Relaxed structures from a DFT study of the reaction CH3CO* → CH2CO* + H* on Ir(111) precovered with 7.8 CO per nm²

They can include metastable forms and reference structures, such as a clean host or a free molecule. Learned potentials proposed many of the starting structures, and made any amorphous part.

A slab (C8Ir96O8), relaxed in rev-vdW-DF2 with the first 64 atoms held:
112
Lattice="10.9144 0 0 -5.4572 9.4522 0 0 0 27.5" pbc="T T F"
Ir 1.364 0.788 6
Ir 4.093 0.788 6
Ir 6.822 0.788 6
Ir 9.55 0.788 6
Ir 0 3.151 6
Ir 2.729 3.151 6
Ir 5.457 3.151 6
Ir 8.186 3.151 6
Ir -1.364 5.514 6
Ir 1.364 5.514 6
Ir 4.093 5.514 6
Ir 6.822 5.514 6
Ir -2.729 7.877 6
Ir 0 7.877 6
Ir 2.729 7.877 6
Ir 5.457 7.877 6
Ir 0 0 8.228
Ir 2.729 0 8.228
Ir 5.457 0 8.228
Ir 8.186 0 8.228
Ir -1.364 2.363 8.228
Ir 1.364 2.363 8.228
Ir 4.093 2.363 8.228
Ir 6.822 2.363 8.228
Ir -2.729 4.726 8.228
Ir 0 4.726 8.228
Ir 2.729 4.726 8.228
Ir 5.457 4.726 8.228
Ir -4.093 7.089 8.228
Ir -1.364 7.089 8.228
Ir 1.364 7.089 8.228
Ir 4.093 7.089 8.228
Ir 0 1.575 10.456
Ir 2.729 1.575 10.456
Ir 5.457 1.575 10.456
Ir 8.186 1.575 10.456
Ir -1.364 3.938 10.456
Ir 1.364 3.938 10.456
Ir 4.093 3.938 10.456
Ir 6.822 3.938 10.456
Ir -2.729 6.301 10.456
Ir 0 6.301 10.456
Ir 2.729 6.301 10.456
Ir 5.457 6.301 10.456
Ir -4.093 8.665 10.456
Ir -1.364 8.665 10.456
Ir 1.364 8.665 10.456
Ir 4.093 8.665 10.456
Ir 1.364 0.788 12.684
Ir 4.093 0.788 12.684
Ir 6.822 0.788 12.684
Ir 9.55 0.788 12.684
Ir 0 3.151 12.684
Ir 2.729 3.151 12.684
Ir 5.457 3.151 12.684
Ir 8.186 3.151 12.684
Ir -1.364 5.514 12.684
Ir 1.364 5.514 12.684
Ir 4.093 5.514 12.684
Ir 6.822 5.514 12.684
Ir -2.729 7.877 12.684
Ir 0 7.877 12.684
Ir 2.729 7.877 12.684
Ir 5.457 7.877 12.684
Ir 1.379 2.362 14.885
Ir 4.1 2.353 14.888
Ir 6.808 2.365 14.922
Ir 9.547 2.364 14.881
Ir -2.722 4.731 14.891
Ir 0.025 4.737 14.912
Ir 2.719 4.728 14.912
Ir 5.466 4.715 14.889
Ir -4.079 7.101 14.895
Ir -1.345 7.099 14.911
Ir 4.081 7.078 14.886
Ir -2.723 9.439 14.911
Ir 0.004 9.442 14.945
Ir 2.705 9.442 14.892
Ir 5.461 9.441 14.884
Ir 1.362 7.078 14.965
Ir -0.018 1.572 17.04
Ir 2.722 1.569 17.036
Ir -1.351 3.897 17.042
Ir 4.116 3.932 17.04
Ir -2.733 6.297 17.036
Ir 5.477 6.294 17.03
Ir 4.103 8.674 17.03
Ir 8.236 1.578 17.051
Ir 5.451 1.613 17.264
Ir 1.381 3.87 17.284
Ir 6.863 3.966 17.299
Ir -0.019 6.261 17.268
Ir 2.798 6.281 17.289
Ir -4.141 8.661 17.296
Ir -1.395 8.66 17.266
Ir 1.416 8.682 17.27
C 5.28 1.838 19.095
C 1.464 3.507 19.097
C 7.057 4.23 19.118
C -0.147 6.062 19.103
C 3.124 6.178 19.107
C -4.479 8.653 19.114
C -1.519 8.66 19.109
C 1.61 8.808 19.105
O 5.166 1.998 20.233
O 1.53 3.252 20.223
O 7.203 4.413 20.25
O -0.209 5.926 20.249
O 3.337 6.103 20.241
O -4.723 8.647 20.244
O -1.599 8.665 20.262
O 1.731 8.885 20.252
